Crystal record: SrScAg5 (I-4m2)

This crystal was built from SrMgAg5 (I-4m2; itself a constructed crystal) by replacing Mg by Sc.

r2SCAN: meta-GGA DFT, gave the structure
HSE06: hybrid DFT, relaxed for itself
PBEsol: plane-wave DFT, relaxed for itself
PET-OMat-S: machine-learned potential, relaxed for itself

Computing times, on virtual CPUs of a shared Intel Xeon server
Method | k-points | One run
r2SCAN | 9×9×9 | 3.4 min on 2 CPUs
PBEsol | 9×9×9 | 4 min on 1 CPU
r2SCAN+D3(BJ)-ATM | 9×9×9 | 2.9 min on 2 CPUs
HSE06 | 7×7×7 | 4.1 min on 16 CPUs
PET-OMat-S | n/a | under 1 s on 1 CPU
One run is the wall time to compute the 7-atom cell from scratch, at fixed geometry with those k-points, plus any analysis of its bands, orbitals and charges, which differs between methods.

HSE06 tends to make a metal's bands too wide and its moments too large, so a GGA is often nearer to measurement. The density of states is a broadened average over interpolated bands, and can be 20% or more from the value at the Fermi level itself.

Formation energy (eV/atom): r2SCAN gives −0.163, HSE06 gives −0.147, PBEsol gives −0.177, PET-OMat-S gives −0.194
Volume per atom (Å³): r2SCAN gives 21.24, HSE06 gives 21.86, PBEsol gives 20.44, PET-OMat-S gives 21.88
Bulk modulus (GPa): PBEsol gives 75, PET-OMat-S gives 59
Density of states at E_F (states/eV per atom): r2SCAN gives 0.53, HSE06 gives 0.40, PBEsol gives 0.55
Shear modulus (GPa): PBEsol gives 24, PET-OMat-S gives 21
Debye temperature from elasticity (K): PBEsol gives 215, PET-OMat-S gives 202
Highest phonon at Γ (cm⁻¹): r2SCAN gives 225, HSE06 gives 216, PBEsol gives 234, PET-OMat-S gives 223

It has no band gap in r2SCAN. It has none in HSE06 either.

At 0 K, r2SCAN finds no imaginary vibration at the zone centre.

The crystal is tetragonal (I-4m2). Its primitive cell in extended XYZ format, in Å:
7
Lattice="-2.7657 -5.1839 0 -2.7657 5.1839 0 2.7657 0 -5.1839" pbc="T T T"
Sc -1.383 -2.592 -2.592
Sr 0 0 0
Ag -1.383 2.592 -2.592
Ag 0 0 -3.187
Ag -2.766 -1.997 0
Ag -2.766 0 -1.997
Ag -2.766 1.997 0